Relaxed surfaces of Zn2SnO4 (Imma)

Miller indices refer to the conventional cell with roughly a = 6.0 Å, b = 6.2 Å, c = 8.7 Å. A slab's termination, or an adsorbate's site, needn't be the most stable one. Unless it was free, the lattice is the bulk crystal's, which may come from another functional.

A (110) slab (24 O, 6 Sn and 12 Zn atoms), relaxed in r2SCAN with the first 14 atoms held:
42
Lattice="6.125 0 0 -0.0171 6.125 0 0 0 26.237" pbc="T T F"
Zn 4.769 1.711 11.534
O 0.024 3.282 11.462
O 3.288 3.286 11.462
Sn 4.76 4.773 11.534
O 0.125 0.136 11.606
O 3.388 0.14 11.606
Zn 1.634 3.37 12.614
O 4.869 1.624 13.622
O 4.863 4.888 13.623
Sn 0.239 0.24 13.695
Zn 3.301 0.24 13.695
O 1.722 1.716 13.767
O 1.717 4.98 13.767
Zn 4.952 3.234 14.775
O 0.207 0.059 7.201
O 2.908 0.073 7.159
Sn 1.548 1.54 7.31
O 0.308 3.121 7.251
O 2.914 3.118 7.294
Zn 1.539 4.692 7.275
Zn 4.623 0.193 8.122
Zn 0.079 3.207 9.285
Sn 3.183 3.193 9.315
O 1.686 1.725 9.391
O 4.671 1.798 9.443
O 1.667 4.556 9.4
O 4.655 4.678 9.467
Zn 1.797 0.066 10.39
Zn 1.838 4.818 15.711
O 0.371 0.33 15.837
Sn 1.81 1.843 15.832
O 3.29 3.309 15.982
O 0.457 3.358 15.98
O 3.112 0.257 16.116
Zn 4.918 0.341 17.095
O 1.919 1.951 18
Zn 0.285 3.433 18.05
Sn 3.55 3.363 18.05
O 4.932 4.81 18.149
O 4.98 1.983 18.219
Zn 2.112 0.156 18.295
O 1.931 4.504 18.563
